Relaxed structures: Pm-3m TiRu(100) on Im-3m Mo(100)

1 cell of TiRu(100) on 1 of Mo(100), with [001] along [001]; the film is strained by +2.8% and +2.8% in the plane and −0.7% along its normal. The learned potential PET-MAD placed the film on the substrate, for up to three pairs of terminations. DFT then relaxed up to 6 Å on each side of the interface, with the rest of the substrate held and the rest of the film rigid, and the same atoms of each slab alone.

The interface (8 Mo, 4 Ru and 4 Ti atoms), relaxed in r2SCAN+rVV10:
16
Lattice="3.1488 0 0 0 3.1488 0 0 0 35.84" pbc="T T F"
Mo 1.584 1.579 6.512
Mo 0.003 0 7.865
Mo 1.577 1.576 9.525
Mo 0 0 11.058
Mo 1.575 1.575 12.656
Mo 0.001 0.001 14.179
Mo 1.575 1.575 15.805
Mo 0 0 17.292
Ti 1.575 1.575 18.936
Ru 0 0 20.417
Ti 1.575 1.574 21.953
Ru 0.001 0 23.417
Ti 1.574 1.574 24.98
Ru 0.004 0.002 26.419
Ti 1.576 1.573 28.071
Ru 0.004 0.001 29.256

The strained slab of Pm-3m TiRu(100) alone (4 Ru and 4 Ti atoms), relaxed in r2SCAN+rVV10:
8
Lattice="3.1488 0 0 0 3.1488 0 0 0 24" pbc="T T F"
Ti 1.577 1.576 6.914
Ru 0.002 0.002 8.228
Ti 1.577 1.576 9.845
Ru 0.002 0.002 11.272
Ti 1.575 1.576 12.841
Ru 0.005 0.004 14.28
Ti 1.577 1.575 15.933
Ru 0.006 0.003 17.118

The interface (8 Mo, 4 Ru and 4 Ti atoms), relaxed in r2SCAN+rVV10:
16
Lattice="3.1488 0 0 0 3.1488 0 0 0 35.84" pbc="T T F"
Mo 1.584 1.579 6.512
Mo 0.003 0 7.864
Mo 1.577 1.576 9.524
Mo 0 0 11.057
Mo 1.574 1.575 12.663
Mo 3.148 0.001 14.185
Mo 1.573 1.575 15.79
Mo 3.148 0.001 17.282
Ru 1.573 1.576 18.9
Ti 3.148 0 20.384
Ru 1.574 1.574 21.88
Ti 0 3.148 23.391
Ru 1.575 1.573 24.896
Ti 0.001 0 26.365
Ru 1.576 1.569 27.974
Ti 0.004 0.002 29.287

The strained slab of Pm-3m TiRu(100) alone (4 Ru and 4 Ti atoms), relaxed in r2SCAN+rVV10:
8
Lattice="3.1488 0 0 0 3.1488 0 0 0 24" pbc="T T F"
Ru 1.576 1.571 6.901
Ti 0.001 3.145 8.127
Ru 1.575 1.571 9.748
Ti 0.001 3.145 11.176
Ru 1.575 1.571 12.728
Ti 0.001 3.146 14.197
Ru 1.576 1.567 15.805
Ti 0.005 3.148 17.119
